Relaxed crystal structures

Li7BiTe2 (I4/mmm), relaxed in r2SCAN+rVV10:
{"group": "I4/mmm", "cell": {"a": 4.597, "c": 19.968}, "sites": [["Bi", "2a", 0, 0, 0], ["Li", "2b", 0, 0, 0.5], ["Li", "8g", 0, 0.5, 0.0898], ["Li", "4d", 0, 0.5, 0.25], ["Te", "4e", 0, 0, 0.3307]]}

Li7BiTe2 (I4/mmm), relaxed in r2SCANh:
{"group": "I4/mmm", "cell": {"a": 4.608, "c": 20.016}, "sites": [["Bi", "2a", 0, 0, 0], ["Li", "2b", 0, 0, 0.5], ["Li", "8g", 0, 0.5, 0.0896], ["Li", "4d", 0, 0.5, 0.25], ["Te", "4e", 0, 0, 0.3308]]}

LiSr2BiTe (P63/mmc), relaxed in r2SCAN+rVV10:
{"group": "P6_3/mmc", "cell": {"a": 4.806, "c": 16.173}, "sites": [["Te", "2a", 0, 0, 0], ["Sr", "4f", "1/3", "2/3", 0.1157], ["Bi", "2d", "1/3", "2/3", 0.75], ["Li", "2b", 0, 0, 0.25]]}

Sr16Te15 (Im-3m), no spin, relaxed in r2SCAN+rVV10:
{"group": "Im-3m", "cell": {"a": 13.301}, "sites": [["Te", "6b", 0, 0.5, 0.5], ["Te", "24h", 0, 0.2496, 0.2496], ["Sr", "12e", 0.246, 0, 0], ["Sr", "12d", 0.25, 0, 0.5], ["Sr", "8c", 0.25, 0.25, 0.25]]}

LiSr7Bi3Te3 (R3), relaxed in r2SCAN+rVV10:
{"group": "R3", "cell": {"a": 14.042, "c": 8.687}, "sites": [["Li", "3a", 0, 0, 0.35], ["Sr", "3a", 0, 0, 0.7464], ["Sr", "9b", 0.874, 0.2658, 0.706], ["Sr", "9b", 0.0443, 0.5948, 0.5412], ["Bi", "9b", 0.8347, 0.0444, 0.5135], ["Te", "9b", 0.8317, 0.7907, 1.0038]]}

Sr8SiBi2Te3 (C2), relaxed in r2SCAN+rVV10:
{"group": "I2", "cell": {"a": 9.923, "b": 9.991, "c": 9.913, "beta": 89.75}, "sites": [["Si", "2a", 0, 0.375, 0], ["Te", "2b", 0, 0.6093, 0.5], ["Bi", "4c", 0.1185, -0.0134, 0.2495], ["Te", "4c", 0.7484, 0.2495, 0.3739], ["Sr", "4c", 0.8285, 0.0761, 0.0676], ["Sr", "4c", 0.6908, 0.4263, 0.0679], ["Sr", "4c", 0.0705, 0.3125, 0.3021], ["Sr", "4c", 0.9271, 0.6604, 0.8257]]}

Li2Sr4BiAsTe2 (Pmmn), relaxed in r2SCAN+rVV10:
{"group": "Pmmn", "origin": 2, "cell": {"a": 4.678, "b": 16.118, "c": 8.11}, "sites": [["Bi", "2a", 0.25, 0.25, 0.9171], ["Li", "2a", 0.25, 0.25, 0.2626], ["As", "2b", 0.25, 0.75, 0.5859], ["Li", "2b", 0.25, 0.75, 0.2666], ["Te", "4e", 0.25, -0.0026, 0.2509], ["Sr", "4e", 0.25, 0.1199, 0.5757], ["Sr", "4e", 0.25, 0.8816, 0.9087]]}

SrTe (Fm-3m), no spin, relaxed in r2SCAN+rVV10:
{"group": "Fm-3m", "cell": {"a": 6.666}, "sites": [["Sr", "4a", 0, 0, 0], ["Te", "4b", 0.5, 0.5, 0.5]]}

NaLiSr4BiAsTe2 (Pmmn), relaxed in r2SCAN+rVV10:
{"group": "Pmmn", "origin": 2, "cell": {"a": 4.772, "b": 15.872, "c": 8.362}, "sites": [["Bi", "2a", 0.25, 0.25, 0.9081], ["Na", "2a", 0.25, 0.25, 0.2624], ["As", "2b", 0.25, 0.75, 0.5671], ["Li", "2b", 0.25, 0.75, 0.2646], ["Te", "4e", 0.25, 0.0011, 0.2502], ["Sr", "4e", 0.25, 0.1191, 0.579], ["Sr", "4e", 0.25, 0.8834, 0.916]]}

KBa3BiTe2 (Cc), relaxed in r2SCAN:
{"group": "Cc", "cell": {"a": 10.592, "b": 14.852, "c": 9.123, "beta": 125.43}, "sites": [["Bi", "4a", 0.75, 0.1177, 0.25], ["Te", "4a", 0.9274, 0.8117, 0.3847], ["Te", "4a", 0.3071, 0.9372, 0.1137], ["Ba", "4a", -0.0009, -0.0032, 0.1484], ["Ba", "4a", 0.5916, 0.7532, 0.3638], ["K", "4a", 0.8118, 0.3175, 0.5003], ["Ba", "4a", 0.5653, 0.9254, -0.0156]]}

KBa7Bi2SbTe3 (P1), relaxed in r2SCAN+rVV10:
{"group": "P1", "cell": {"a": 9.06, "b": 9.063, "c": 9.055, "alpha": 109.34, "beta": 109.29, "gamma": 109.3}, "sites": [["K", "1a", 0.16, 0.16, 0.16], ["Ba", "1a", 0.6484, 0.6509, 0.6494], ["Ba", "1a", 0.5118, 0.0283, 0.375], ["Ba", "1a", 0.3738, 0.5129, 0.0328], ["Ba", "1a", 0.0326, 0.3756, 0.5115], ["Ba", "1a", 0.5182, 0.0175, 0.8726], ["Ba", "1a", 0.8767, 0.5191, 0.0215], ["Ba", "1a", 0.0211, 0.873, 0.5187], ["Sb", "1a", 0.2729, 0.6584, 0.398], ["Bi", "1a", 0.3976, 0.2731, 0.6584], ["Bi", "1a", 0.657, 0.3959, 0.2727], ["Te", "1a", 0.764, 0.8892, 0.144], ["Te", "1a", 0.144, 0.7632, 0.8901], ["Te", "1a", 0.8899, 0.1425, 0.7638]]}

KBa7Bi2SbTe3 (P21/m), relaxed in r2SCAN+rVV10:
{"group": "P2_1/m", "cell": {"a": 13.969, "b": 5.142, "c": 17.319, "beta": 89.6}, "sites": [["Te", "2e", 0.7326, 0.25, 0.6505], ["Te", "2e", 0.2388, 0.25, 0.8492], ["Bi", "2e", 0.4419, 0.25, 0.1103], ["Bi", "2e", 0.9371, 0.25, 0.3923], ["Te", "2e", 0.3796, 0.25, 0.6036], ["Sb", "2e", 0.8894, 0.25, 0.8977], ["Ba", "2e", 0.2291, 0.25, 0.2037], ["Ba", "2e", 0.7305, 0.25, 0.2938], ["Ba", "2e", 0.1639, 0.25, 0.4866], ["Ba", "2e", 0.659, 0.25, 0.0092], ["Ba", "2e", 0.4957, 0.25, 0.7781], ["Ba", "2e", -0.0222, 0.25, 0.7108], ["K", "2e", 0.4426, 0.25, 0.4132], ["Ba", "2e", 0.9377, 0.25, 0.0906]]}
